Relaxed surfaces of FeAs2 (Pnnm)

Miller indices refer to the conventional cell with roughly a = 5.3 Å, b = 6.0 Å, c = 2.9 Å. A slab's termination, or an adsorbate's site, needn't be the most stable one. Unless it was free, the lattice is the bulk crystal's, which may come from another functional.

A (101) slab (20 As and 10 Fe atoms), relaxed in r2SCAN:
30
Lattice="5.9665 0 0 0 5.9843 0 0 0 25.1218" pbc="T T F"
As 3.844 2.201 7.158
As 5.106 5.194 7.158
Fe 5.89 1.321 7.623
Fe 3.06 4.313 7.623
As 2.146 0.461 7.821
As 0.837 3.453 7.821
As 5.133 0.581 9.624
As 3.816 3.573 9.624
Fe 0.016 2.773 10.04
Fe 2.967 5.765 10.04
As 2.159 1.916 10.475
As 0.824 4.908 10.475
As 5.158 1.978 12.118
As 3.792 4.97 12.118
Fe 2.983 1.146 12.561
Fe 0 4.138 12.561
As 0.809 0.314 13.004
As 2.174 3.306 13.004
As 3.807 0.376 14.647
As 5.142 3.369 14.647
Fe 3 2.511 15.082
Fe 5.95 5.503 15.082
As 0.833 1.711 15.497
As 2.15 4.703 15.497
As 3.82 1.831 17.301
As 5.13 4.823 17.301
Fe 0.077 0.971 17.499
Fe 2.906 3.963 17.499
As 2.123 0.091 17.964
As 0.861 3.083 17.964

A (010) slab (12 As and 6 Fe atoms), relaxed in r2SCAN:
18
Lattice="2.8731 0 0 0 5.2495 0 0 0 30.6908" pbc="T T F"
As 0 0.978 6.997
Fe 1.437 2.572 8.012
As 0 4.331 8.663
As 1.437 1.68 10.071
Fe 0 0.002 10.87
As 1.437 3.574 11.688
As 0 0.933 13.041
Fe 1.437 2.621 13.852
As 0 4.307 14.672
As 1.437 1.682 16.018
Fe 0 5.246 16.839
As 1.437 3.558 17.65
As 0 0.95 19.003
Fe 1.437 2.627 19.821
As 0 4.304 20.619
As 1.437 1.706 22.028
Fe 0 5.196 22.679
As 1.437 3.603 23.694

A (001) slab (40 As and 20 Fe atoms), relaxed in r2SCAN:
60
Lattice="5.9665 0 0 0 10.499 0 0 0 28.5055" pbc="T T F"
As 2.12 4.329 7.099
As 3.846 6.17 7.099
Fe 0 5.249 7.174
As 5.13 3.565 8.418
As 0.837 6.934 8.418
As 0.896 1.727 8.626
Fe 2.907 2.747 8.611
Fe 3.06 7.752 8.611
As 5.071 8.772 8.626
As 3.784 0.959 9.817
As 2.183 9.54 9.817
Fe 0 0 9.889
As 2.147 4.337 10.005
Fe 0 5.249 9.979
As 3.82 6.162 10.005
As 0.842 1.683 11.388
Fe 2.998 2.609 11.395
As 5.158 3.554 11.378
As 0.808 6.945 11.378
Fe 2.968 7.89 11.395
As 5.125 8.816 11.388
Fe 0 0 12.791
As 3.801 0.934 12.788
As 2.172 4.308 12.834
Fe 0 5.249 12.83
As 3.795 6.191 12.834
As 2.166 9.565 12.788
As 5.148 3.564 14.243
As 0.819 6.935 14.243
As 0.819 1.685 14.262
Fe 2.983 2.625 14.253
Fe 2.983 7.874 14.253
As 5.148 8.814 14.262
Fe 0 0 15.675
As 3.795 0.942 15.671
As 2.166 4.315 15.718
Fe 0 5.249 15.715
As 3.801 6.184 15.718
As 2.172 9.557 15.671
As 0.808 1.696 17.128
Fe 2.968 2.641 17.11
As 5.125 3.567 17.118
As 0.842 6.932 17.118
Fe 2.998 7.858 17.11
As 5.158 8.803 17.128
Fe 0 0 18.527
As 3.82 0.913 18.5
As 2.147 9.586 18.5
Fe 0 5.249 18.617
As 2.183 4.29 18.688
As 3.784 6.209 18.688
Fe 3.06 2.503 19.895
As 5.071 3.523 19.879
As 0.896 6.976 19.879
Fe 2.907 7.996 19.895
As 0.837 1.685 20.087
As 5.13 8.814 20.087
Fe 0 0 21.331
As 3.846 0.921 21.407
As 2.12 9.578 21.407

A (110) slab (16 As and 8 Fe atoms), relaxed in r2SCAN:
24
Lattice="2.8731 0 0 0 7.9471 0 0 0 29.5761" pbc="T T F"
As 0 6.084 7.473
As 1.437 1.734 8.161
Fe 1.437 7.396 8.834
Fe 0 3.45 8.898
As 1.437 5.135 9.669
As 0 7.908 10.652
As 0 2.434 11.001
As 1.437 5.208 12.166
Fe 1.437 2.96 12.807
Fe 0 6.931 12.819
As 1.437 0.714 13.541
As 0 3.456 14.612
As 0 5.935 14.964
As 1.437 0.729 16.035
Fe 0 2.46 16.757
Fe 1.437 6.43 16.769
As 1.437 4.182 17.41
As 0 6.957 18.575
As 0 1.482 18.924
As 1.437 4.256 19.907
Fe 1.437 1.994 20.742
Fe 0 5.94 20.678
As 1.437 7.657 21.415
As 0 3.307 22.103
